Relaxed crystal structures

RbNiPdF5 (Amm2), relaxed in r2SCAN+U:
{"group": "Amm2", "cell": {"a": 4.11, "b": 4.285, "c": 12.813}, "sites": [["Rb", "2b", 0.5, 0, 0.498], ["Ni", "2a", 0, 0, 0.1561], ["Pd", "2a", 0, 0, 0.8321], ["F", "2a", 0, 0, 0.0032], ["F", "2a", 0, 0, 0.6596], ["F", "2a", 0, 0, 0.3151], ["F", "2b", 0.5, 0, 0.1514], ["F", "2b", 0.5, 0, 0.844]]}

KNiPdF5 (Amm2), relaxed in r2SCAN+U:
{"group": "Amm2", "cell": {"a": 4.094, "b": 4.244, "c": 12.687}, "sites": [["K", "2b", 0.5, 0, 0.5], ["Ni", "2a", 0, 0, 0.154], ["Pd", "2a", 0, 0, 0.8304], ["F", "2a", 0, 0, 0.0009], ["F", "2a", 0, 0, 0.6545], ["F", "2a", 0, 0, 0.315], ["F", "2b", 0.5, 0, 0.1472], ["F", "2b", 0.5, 0, 0.8474]]}

Li3NiOF3 (P4/mmm), relaxed in r2SCAN+U:
{"group": "P4/mmm", "cell": {"a": 2.88, "c": 8.167}, "sites": [["Ni", "1a", 0, 0, 0], ["O", "1c", 0.5, 0.5, 0], ["F", "2g", 0, 0, 0.2606], ["Li", "2h", 0.5, 0.5, 0.2523], ["Li", "1b", 0, 0, 0.5], ["F", "1d", 0.5, 0.5, 0.5]]}

AgNiPdF5 (Pm), relaxed in r2SCAN+U:
{"group": "Pm", "cell": {"a": 4.156, "b": 4.099, "c": 6.498, "beta": 102.87}, "sites": [["Ag", "1a", 0, 0, 0], ["Ni", "1b", 0.3668, 0.5, 0.7259], ["Pd", "1b", 0.7202, 0.5, 0.3513], ["F", "1a", 0.3742, 0, 0.748], ["F", "1a", 0.7459, 0, 0.3034], ["F", "1b", 0.243, 0.5, 0.4102], ["F", "1b", 0.4416, 0.5, 0.0296], ["F", "1b", 0.8622, 0.5, 0.713]]}

BaNiOF2 (P4/mmm), relaxed in r2SCAN+U:
{"group": "P4/mmm", "cell": {"a": 4.09, "c": 4.042}, "sites": [["Ba", "1d", 0.5, 0.5, 0.5], ["Ni", "1a", 0, 0, 0], ["O", "1b", 0, 0, 0.5], ["F", "2f", 0, 0.5, 0]]}
